Relaxed point defects in Tb2SeF4 (R-3m)

Each is one defect in a periodic cell, named by the atoms that it adds and removes. Nearby atoms may have rearranged, and its site needn't be the most stable one. Unless it was free, the lattice is the bulk crystal's, which may come from another functional.

Tb in place of one F atom (F27Se7Tb15, charge -1, atomic moments summing to 1 μB), loosely relaxed in r2SCAN:
49
Lattice="-1.9775 -5.7087 7.4329 -5.9326 -1.1417 -7.4329 3.9551 -4.567 -7.4329" pbc="T T T"
F -2.007 -5.713 -11.728
F -1.981 -7.98 -10.546
F -0.018 -4.636 -10.522
F -3.858 -4.518 -10.501
F -3.925 -6.847 -9.605
Tb -1.968 -5.683 -9.456
Se -2.018 -8.013 -7.467
Se -3.978 -4.523 -7.451
Se 0.022 -4.565 -7.444
Tb 0.043 -6.879 -5.716
Tb -4.077 -6.895 -5.625
Tb -2.019 -3.299 -5.645
Tb -1.987 -10.263 -5.381
Tb -5.954 -3.417 -5.397
Tb 1.964 -3.427 -5.353
F 1.986 -5.695 -5.268
F -3.945 -9.154 -5.2
F -4.015 -2.258 -5.217
F -4.002 -4.593 -4.317
F -1.873 -8.11 -4.228
F 0.127 -4.483 -4.19
Tb -1.934 -5.732 -3.865
F -3.94 -6.88 -3.263
F -2.024 -3.445 -3.241
F -0.007 -6.802 -3.106
F 0.044 -9.163 -2.285
F -5.946 -5.731 -2.285
F -0.005 -2.282 -2.261
F -3.953 -2.286 -2.159
F -3.927 -9.115 -2.133
Tb -5.933 -8.001 -2.075
Tb 1.991 -7.991 -2.064
Tb -1.965 -1.144 -2.069
Tb -4.04 -4.533 -1.957
Tb -1.922 -8.077 -1.945
Tb 0.057 -4.555 -1.932
F -1.933 -5.72 -1.532
Se 0.035 -7.015 0
Se -4.102 -6.789 -0.047
Se -1.894 -3.33 -0.041
Tb -1.993 -5.713 2.008
F -2.002 -7.964 2.12
F -3.931 -4.584 2.061
F -0.064 -4.558 2.114
F -0.057 -6.879 3.094
F -3.972 -6.794 3.099
F -1.977 -3.431 3.114
F -1.969 -5.73 4.269
Se -1.979 -5.701 7.409

Tb in place of one F atom (F27Se7Tb15, charge -3, atomic moments summing to 0.7 μB), loosely relaxed in r2SCAN:
49
Lattice="-1.9775 -5.7087 7.4329 -5.9326 -1.1417 -7.4329 3.9551 -4.567 -7.4329" pbc="T T T"
F -1.786 -5.817 -11.75
F -3.741 -4.562 -10.541
F -2.135 -7.917 -10.421
F -0.05 -6.73 -9.652
F -1.974 -3.387 -9.421
Tb -2.047 -5.662 -9.31
Se -2.025 -8.07 -7.467
Se 0.345 -4.705 -7.47
Se -4.216 -4.589 -7.459
Tb -1.926 -3.715 -6.252
Tb -4.036 -6.977 -5.693
Tb 0.073 -6.907 -5.612
Tb -1.962 -10.408 -5.373
Tb 1.919 -3.448 -5.377
F -3.842 -2.385 -5.377
F -0.106 -2.316 -5.43
Tb -5.875 -3.437 -5.258
F -3.951 -9.245 -5.2
F 2.039 -5.695 -5.092
F -1.933 -7.9 -4.494
F 0.107 -4.4 -4.157
F -4.198 -4.45 -4.023
Tb -2.069 -5.544 -3.941
F -3.992 -7.015 -3.365
F -0.082 -6.76 -3.234
F -2.028 -10.122 -3.141
F -2.025 -3.419 -2.872
F 0.057 -9.11 -2.307
F -5.888 -5.71 -2.286
F 0.067 -2.253 -2.307
Tb -5.895 -7.949 -2.103
Tb -1.973 -7.91 -2.119
F 1.883 -5.71 -2.109
Tb -1.929 -1.139 -2.062
Tb 2.013 -7.999 -2.034
Tb -0.006 -4.491 -1.94
Tb -3.985 -4.402 -1.817
F -1.941 -5.589 -1.573
Se -4.033 -6.734 -0.082
Se -0.024 -7.04 -0.032
Se -7.831 -6.853 -0.037
Se -1.866 -3.317 0.102
Tb -2.014 -5.782 2.017
F -3.947 -4.613 2.106
F -0.031 -4.65 2.191
F -0.152 -6.974 3.067
F -3.979 -6.753 3.162
F -1.963 -3.474 3.162
F -1.938 -5.713 4.293

Tb in place of one Se atom (F28Se6Tb15, charge +1, atomic moments summing to 1.7 μB), loosely relaxed in r2SCAN:
49
Lattice="-1.9775 -5.7087 7.4329 -5.9326 -1.1417 -7.4329 3.9551 -4.567 -7.4329" pbc="T T T"
F -1.652 -5.636 -11.521
F -2.046 -7.947 -10.477
F -3.817 -4.549 -10.504
Tb -2.011 -5.73 -9.351
Se -1.963 -8.074 -7.429
Se -3.98 -4.586 -7.446
Se -0.024 -4.612 -7.355
F -4.38 -2.052 -5.926
Tb -3.914 -6.932 -5.488
Tb -2.101 -3.425 -5.522
Tb 0.008 -6.811 -5.388
Tb -5.974 -3.558 -5.3
Tb 1.791 -3.377 -5.281
Tb -1.958 -10.135 -5.223
F -4.038 -9.152 -5.198
F -5.842 -5.771 -5.246
F -2.027 -5.685 -5.211
F -0.197 -2.255 -5.226
F 2.056 -5.684 -5.115
F -2.422 -1.401 -4.464
F -2.027 -7.96 -4.313
F -3.971 -4.229 -4.334
F 0.045 -4.668 -4.208
F -3.996 -6.752 -3.239
F 0.02 -7.195 -3.11
F -1.924 -3.458 -3.133
F -1.519 -10.013 -2.979
F -6.009 -5.738 -2.328
F -3.752 -9.167 -2.222
Tb -5.737 -8.045 -2.17
F -1.925 -5.733 -2.237
F 1.89 -5.649 -2.202
F -3.997 -2.289 -2.2
F 0.088 -2.266 -2.248
Tb -1.991 -1.284 -2.22
Tb 2.023 -7.862 -2.145
Tb -3.961 -4.608 -2.058
Tb -0.038 -4.486 -1.96
Tb -1.852 -7.992 -1.924
F 0.444 -9.376 -1.507
Se -3.925 -6.81 -0.091
Tb -7.892 -6.857 -0.013
Se 0.026 -6.832 -0.001
Se -1.99 -3.347 -0.018
Tb -1.941 -5.691 1.906
F -3.908 -4.562 2.186
F -1.904 -3.474 3.034
F -0.134 -6.871 3.053
F -2.295 -5.783 4.077

Tb in place of one Se atom (F28Se6Tb15, charge +3, atomic moments summing to 1.7 μB), loosely relaxed in r2SCAN:
49
Lattice="-1.9775 -5.7087 7.4329 -5.9326 -1.1417 -7.4329 3.9551 -4.567 -7.4329" pbc="T T T"
F -2.437 -5.744 -11.383
F 0.062 -4.66 -10.399
F -2.005 -3.556 -9.701
Tb -1.98 -5.849 -9.274
Tb -3.811 -10.272 -7.576
Se -1.932 -8.093 -7.36
Se -3.994 -4.677 -7.41
Se 0.019 -4.658 -7.376
F 3.016 -4.985 -6.374
Tb -0.173 -6.825 -5.531
Tb -5.834 -3.458 -5.523
F -3.885 -9.49 -5.449
Tb -4.002 -6.937 -5.395
Tb -2.104 -3.443 -5.373
F -4.112 -2.125 -5.29
Tb -1.638 -10.169 -5.225
F -2.064 -5.734 -5.179
F -0.083 -2.428 -5.186
Tb 1.829 -3.567 -5.061
F 0.395 -8.983 -4.89
F 1.933 -6.69 -4.78
F -5.73 -8.237 -4.401
F -2.143 -8.082 -4.254
F 0.152 -4.879 -4.298
F -3.88 -4.433 -4.29
F -2.004 -1.226 -4.288
F -5.941 -3.731 -3.239
F -0.114 -7.09 -3.128
F -4.228 -6.745 -3.144
F -1.626 -3.406 -3.084
Tb 1.925 -8.117 -3.027
F 1.233 -3.164 -2.88
F -4.012 -2.473 -2.265
F -2.066 -5.878 -2.232
F 1.969 -5.793 -2.215
Tb -5.847 -8.068 -2.121
F 0.253 -9.404 -2.007
Tb -1.912 -8.185 -1.962
Tb -0.053 -4.865 -1.98
Tb -4.038 -4.717 -2.011
Tb -2.087 -1.357 -2.02
F -6.235 -5.828 -1.858
F 0.043 -1.006 -1.128
Se -1.969 -3.556 -0.057
Se 0.054 -7.058 0.026
Se -3.975 -6.962 -0.014
Tb -1.91 -5.961 1.75
F -0.128 -4.573 2.331
F -1.773 -5.813 3.955

Tb in place of one Se atom (F28Se6Tb15, charge -1), relaxed in r2SCAN:
49
Lattice="-1.9775 -5.7087 7.4329 -5.9326 -1.1417 -7.4329 3.9551 -4.567 -7.4329" pbc="T T T"
F -1.98 -5.733 -11.77
F -2.05 -7.95 -10.467
F -0.022 -4.674 -10.479
F -3.888 -4.552 -10.475
Tb -1.981 -5.726 -9.466
Se -1.995 -8.049 -7.419
Se -3.941 -4.589 -7.407
Se -0.012 -4.604 -7.412
Tb -3.928 -6.938 -5.45
Tb 0.026 -6.82 -5.461
Tb -2.031 -3.465 -5.432
Tb -1.884 -10.234 -5.307
F -3.984 -9.184 -5.286
F 0.061 -9.063 -5.311
F -5.873 -5.817 -5.287
F 1.99 -5.742 -5.25
Tb -5.901 -3.55 -5.289
Tb 1.864 -3.417 -5.311
F -3.939 -2.286 -5.251
F -0.106 -2.295 -5.295
F -1.984 -5.745 -5.21
F -2.003 -8.057 -4.284
F -3.96 -4.551 -4.256
F 0.013 -4.578 -4.271
F -3.968 -6.875 -3.176
F 0.006 -6.903 -3.19
F -1.948 -3.393 -3.165
F -3.847 -9.158 -2.154
F -0.015 -9.165 -2.187
Tb 1.946 -7.9 -2.157
F -5.947 -5.712 -2.193
F -1.971 -5.706 -2.24
F 1.918 -5.631 -2.16
F 0.028 -2.264 -2.153
Tb -5.816 -8.037 -2.14
F -4.017 -2.389 -2.137
Tb -2.073 -1.218 -2.143
Tb -1.924 -7.986 -2.017
Tb -3.982 -4.632 -1.986
Tb -0.028 -4.511 -1.996
Se -0.014 -6.858 -0.039
Se -3.946 -6.849 -0.036
Se -1.959 -3.402 -0.028
Tb 0 -0.007 -0.013
Tb -1.974 -5.726 2.02
F -0.071 -6.898 3.027
F -3.931 -6.777 3.029
F -1.906 -3.505 3.021
F -1.978 -5.718 4.33

Tb in place of one Se atom (F28Se6Tb15, charge -3), loosely relaxed in r2SCAN:
49
Lattice="-1.9775 -5.7087 7.4329 -5.9326 -1.1417 -7.4329 3.9551 -4.567 -7.4329" pbc="T T T"
F -2.048 -5.74 -11.59
F -3.966 -4.453 -10.452
F -1.895 -7.91 -10.277
F -3.937 -6.707 -9.557
F 0.023 -6.832 -9.519
Tb -1.983 -5.737 -9.352
F -1.936 -3.484 -9.45
Se 0.155 -4.625 -7.503
Se -1.984 -8.029 -7.348
Se -3.999 -4.435 -7.332
Tb -2.455 -10.682 -5.869
Tb -1.852 -3.39 -5.455
Tb 0.067 -6.997 -5.361
Tb -3.856 -6.846 -5.401
F 2.022 -5.663 -5.365
F -1.884 -5.623 -5.353
Tb 2.037 -3.32 -5.354
F -5.871 -5.784 -5.298
F -3.911 -9.066 -5.041
Tb -5.817 -3.535 -5.007
F -3.799 -2.361 -4.882
F 0.06 -4.334 -4.364
F -1.912 -7.757 -4.29
F -3.926 -4.734 -4.194
F -2.054 -10.213 -3.24
F -3.964 -7.019 -3.152
F -0.004 -6.542 -3.221
F -1.95 -3.402 -3.17
F -0.08 -8.916 -2.496
Tb -2.141 -0.926 -2.465
F -5.872 -5.69 -2.332
F -2.039 -5.701 -2.234
Tb -2.021 -7.972 -2.093
Tb -5.871 -7.949 -2.072
Tb 0.026 -4.556 -2.081
F -0.043 -2.18 -2.079
Tb -3.971 -4.527 -1.947
Tb 1.919 -8.589 -1.486
Se -3.985 -6.829 -0.069
Se 0.069 -6.785 -0.065
Se -2.057 -3.598 -0.027
Tb -0.674 -1.123 -0.01
F -1.891 -7.974 1.8
Tb -1.96 -5.681 1.946
F -3.946 -4.62 2.212
F -3.653 -6.971 2.871
F -1.934 -3.373 3.034
F -0.097 -6.857 3.061
F -1.981 -5.651 4.198

Tb in place of one Se atom (F28Se6Tb15, charge +2, atomic moments summing to 1 μB), loosely relaxed in r2SCAN:
49
Lattice="-1.9775 -5.7087 7.4329 -5.9326 -1.1417 -7.4329 3.9551 -4.567 -7.4329" pbc="T T T"
F -1.472 -5.607 -11.301
F -3.799 -4.67 -10.636
F -1.762 -3.586 -9.653
Tb -2.027 -5.877 -9.259
Se -4.045 -4.727 -7.478
Se -2.093 -8.196 -7.408
Se -0.071 -4.643 -7.333
F 3.035 -4.99 -6.039
F -4.239 -2.162 -5.655
Tb -5.965 -3.613 -5.591
Tb -0.228 -6.844 -5.473
Tb -2.25 -3.405 -5.477
Tb -4.086 -6.942 -5.418
Tb 1.712 -3.33 -5.377
F -4.1 -9.28 -5.317
F -0.269 -2.356 -5.25
F 0.071 -9.048 -5.19
F -2.127 -5.693 -5.194
Tb -1.905 -10.102 -4.829
F 1.881 -7.202 -4.582
F -4.086 -4.423 -4.405
F 0.271 -4.879 -4.313
F -2.237 -1.296 -4.281
F -2.215 -7.956 -4.224
F -4.19 -6.784 -3.163
F -1.975 -3.577 -3.227
F -0.147 -7.197 -3.099
F -5.977 -3.541 -3.082
F -1.106 -9.774 -2.7
F 0.055 -2.376 -2.569
Tb 1.89 -7.891 -2.426
Tb -5.78 -8.289 -2.187
F -2.055 -5.749 -2.248
F 1.861 -5.716 -2.221
F -3.914 -2.27 -2.154
Tb -4.025 -4.564 -2.101
Tb -0.102 -4.585 -2.076
F -6.253 -5.91 -2.028
Tb -1.797 -1.223 -1.966
Tb -2.03 -7.925 -1.843
F 0.906 -9.439 -1.082
Se -4.083 -6.831 -0.053
Se -2.046 -3.458 -0.065
Se -0.083 -6.831 -0.014
Tb -7.098 -6.541 0.042
Tb -2.088 -5.818 1.858
F -0.196 -4.615 2.333
F -0.213 -6.917 3.01
F -2.321 -5.437 4.036

Tb in place of one Se atom (F28Se6Tb15, charge +4, atomic moments summing to 0.9 μB), loosely relaxed in r2SCAN:
49
Lattice="-1.9775 -5.7087 7.4329 -5.9326 -1.1417 -7.4329 3.9551 -4.567 -7.4329" pbc="T T T"
F -2.519 -5.803 -11.383
F -0.065 -4.736 -10.361
F -2.033 -3.536 -9.716
Tb -1.988 -5.83 -9.287
Tb -3.537 -10.393 -7.456
Se -3.987 -4.647 -7.437
Se 0.008 -4.642 -7.378
Se -1.926 -8.087 -7.347
F 3.095 -5.009 -6.394
Tb -0.151 -6.813 -5.544
Tb -5.822 -3.506 -5.455
F -3.839 -9.514 -5.382
Tb -3.968 -6.924 -5.418
Tb -2.109 -3.434 -5.379
F -4.141 -2.087 -5.268
F -2.042 -5.721 -5.158
F -0.084 -2.399 -5.247
Tb -1.587 -10.164 -5.05
Tb 1.846 -3.544 -5.119
F 1.943 -6.894 -4.736
F -5.765 -8.202 -4.474
F 0.245 -4.894 -4.329
F -3.894 -4.424 -4.3
F -2.12 -8.089 -4.222
F -1.973 -1.226 -4.211
F -0.161 -7.019 -3.163
F -4.212 -6.751 -3.157
F -5.988 -3.791 -3.196
F -1.629 -3.436 -3.097
F 1.209 -3.136 -2.931
Tb 1.791 -8.023 -2.834
F -4.029 -2.497 -2.254
F 0.063 -9.394 -2.198
Tb -5.866 -8.055 -2.212
F -2.073 -5.884 -2.151
F 1.954 -5.808 -2.18
Tb -0.063 -4.819 -2.004
Tb -4.031 -4.716 -2.017
Tb -2.118 -1.367 -1.955
Tb -1.968 -8.165 -1.947
F -6.226 -5.795 -1.836
F 0.033 -0.956 -1.209
Se -1.941 -3.553 -0.061
Se 0.164 -7.186 -0.048
Se -4.09 -6.925 0.025
Tb -1.861 -5.931 1.738
F -0.04 -4.622 2.213
F -3.567 -4.426 2.483
F -1.733 -5.609 3.901

Tb in place of one Se atom (F28Se6Tb15, charge -2, atomic moments summing to 0.9 μB), loosely relaxed in r2SCAN:
49
Lattice="-1.9775 -5.7087 7.4329 -5.9326 -1.1417 -7.4329 3.9551 -4.567 -7.4329" pbc="T T T"
F -2.07 -5.773 -11.575
F -3.982 -4.524 -10.406
F -1.943 -7.949 -10.259
F -3.933 -6.806 -9.519
F -1.948 -3.475 -9.485
Tb -1.986 -5.713 -9.346
Se 0.166 -4.631 -7.508
Se -1.967 -8.031 -7.35
Se -4.011 -4.457 -7.332
Tb -2.544 -10.691 -6.03
Tb -1.868 -3.402 -5.465
Tb 0.046 -6.964 -5.354
Tb -3.87 -6.868 -5.394
F 2.027 -5.712 -5.375
F -1.898 -5.64 -5.362
Tb 2.036 -3.359 -5.316
F -5.874 -5.776 -5.248
F -3.929 -9.089 -5.086
Tb -5.785 -3.523 -5.009
F -3.817 -2.321 -4.936
F -1.905 -7.766 -4.285
F 0.049 -4.426 -4.341
F 2.079 -7.896 -4.23
F -3.904 -4.688 -4.196
F -2.061 -10.219 -3.25
F 0.04 -6.642 -3.153
F -1.948 -3.364 -3.17
F -3.948 -6.988 -3.143
Tb -2.215 -0.973 -2.545
F -0.054 -8.977 -2.376
F -5.857 -5.69 -2.354
F -2.001 -5.683 -2.252
Tb -2.015 -7.967 -2.088
F -3.964 -2.29 -2.13
F -0.04 -2.152 -2.072
Tb -5.875 -7.934 -2.046
Tb 0.024 -4.55 -2.047
Tb 1.991 -8.148 -1.858
Tb -3.943 -4.558 -1.935
Se -3.976 -6.835 -0.071
Tb -0.723 -1.079 -0.051
Se 0.053 -6.779 -0.048
Se -2.048 -3.598 0.006
F -1.891 -8.012 1.836
Tb -1.94 -5.712 1.961
F -3.852 -4.569 2.284
F -3.654 -6.966 2.837
F -0.102 -6.878 3.093
F -2.009 -5.643 4.253

One F vacancy (F71Se18Tb36, charge +1), relaxed in r2SCAN:
125
Lattice="-3.9551 -9.1339 7.4329 -9.8877 -1.1417 -7.4329 0 -11.4174 -7.4329" pbc="T T T"
Se -9.888 -12.549 -14.851
F -9.885 -10.423 -12.652
F -9.882 -14.427 -10.744
F -8.264 -11.621 -10.739
F -9.888 -8.014 -10.554
F -6.055 -10.353 -9.731
F -7.913 -6.843 -9.634
Tb -11.916 -15.985 -9.456
F -7.869 -13.729 -9.511
Tb -5.913 -12.608 -9.462
F -9.89 -10.247 -9.507
Tb -7.939 -9.103 -9.461
Tb -9.877 -5.688 -9.477
Tb -9.885 -12.569 -9.36
Se -11.86 -18.241 -7.451
Se -5.949 -8.009 -7.452
Se -9.884 -14.866 -7.436
Se -5.878 -14.857 -7.411
Se -7.89 -11.421 -7.438
Se -3.981 -11.423 -7.45
Se -9.887 -7.966 -7.419
Se -7.892 -4.562 -7.438
Tb -11.775 -20.496 -5.484
Tb -2.07 -10.216 -5.481
Tb -9.888 -3.52 -5.482
Tb -9.869 -17.103 -5.404
Tb -5.909 -17.112 -5.388
Tb -11.876 -13.726 -5.39
Tb -7.891 -13.699 -5.392
Tb -3.899 -13.676 -5.383
Tb -9.899 -10.291 -5.393
Tb -5.956 -10.286 -5.4
Tb -7.904 -6.87 -5.399
Tb -3.981 -6.822 -5.4
Tb -5.985 -3.387 -5.393
F -9.841 -19.384 -5.277
F -4.008 -9.109 -5.268
F -11.875 -16.021 -5.231
F -7.893 -15.979 -5.245
F -3.919 -15.967 -5.222
F -9.886 -12.574 -5.25
F -5.898 -12.561 -5.229
F -1.851 -12.477 -5.224
F -11.869 -9.145 -5.248
F -7.919 -9.147 -5.241
F -9.884 -5.747 -5.249
F -5.956 -5.683 -5.239
F -8.041 -2.201 -5.214
F -11.875 -18.331 -4.313
F -7.892 -18.266 -4.328
F -9.893 -14.863 -4.32
F -5.919 -14.846 -4.307
F -1.927 -14.793 -4.305
F -11.867 -11.421 -4.318
F -7.897 -11.433 -4.319
F -3.902 -11.4 -4.307
F -1.969 -8.07 -4.3
F -9.896 -8.007 -4.315
F -5.954 -7.971 -4.317
F -3.954 -4.571 -4.31
F -7.945 -4.521 -4.306
F -5.989 -1.12 -4.311
F -1.618 -10.5 -3.311
F -7.931 -20.55 -3.127
F -9.892 -17.156 -3.127
F -5.94 -17.134 -3.116
F -11.862 -13.701 -3.119
F -7.916 -13.719 -3.119
F -3.941 -13.699 -3.115
F -9.877 -10.28 -3.122
F -5.918 -10.271 -3.123
F -3.937 -6.873 -3.122
F -11.853 -6.827 -3.121
F -7.93 -6.831 -3.126
F -5.929 -3.42 -3.121
F -1.962 -3.419 -3.118
F -3.831 -9.213 -2.295
F -9.887 -5.565 -2.295
F -5.95 -19.412 -2.19
F -7.926 -16.006 -2.189
F -3.972 -15.993 -2.191
F -9.884 -12.558 -2.19
F -5.943 -12.571 -2.194
F -11.852 -9.115 -2.195
F -7.9 -9.12 -2.202
F -5.909 -5.724 -2.211
F -1.963 -5.697 -2.192
F -3.939 -2.291 -2.195
Tb -7.956 -18.296 -2.069
F -2.011 -12.587 -2.068
Tb -5.886 -8.024 -2.051
Tb -9.872 -7.939 -2.061
Tb -3.964 -18.278 -2.045
Tb -5.958 -14.859 -2.036
Tb -9.885 -14.839 -2.045
Tb -3.973 -11.47 -2.018
Tb -11.849 -11.398 -2.047
Tb -7.913 -11.409 -2.043
Tb -1.947 -7.959 -2.019
Tb -7.855 -4.575 -2.022
Tb -3.942 -4.576 -2.037
Tb -1.967 -1.139 -2.045
Se -5.945 -17.117 -0.004
Se -7.924 -13.696 0.011
Se -3.994 -13.742 0.031
Se -9.868 -10.27 -0.01
Se -5.918 -10.278 -0.015
Se -1.996 -10.279 -0.004
Se -3.943 -6.873 -0.017
Se -7.897 -6.841 -0.029
Se -1.986 -3.425 -0.003
Tb -3.962 -16.042 2.046
Tb -5.946 -12.582 2.045
Tb -3.955 -9.151 2.036
Tb -7.879 -9.131 2.027
Tb -1.98 -5.732 2.039
F -5.936 -14.882 2.231
F -7.933 -11.411 2.201
F -3.964 -11.432 2.197
F -5.918 -7.986 2.17
F -3.953 -13.717 3.126
F -5.939 -10.266 3.113
F -3.948 -6.842 3.115
F -3.956 -9.122 4.32
F -3.943 -11.403 5.249
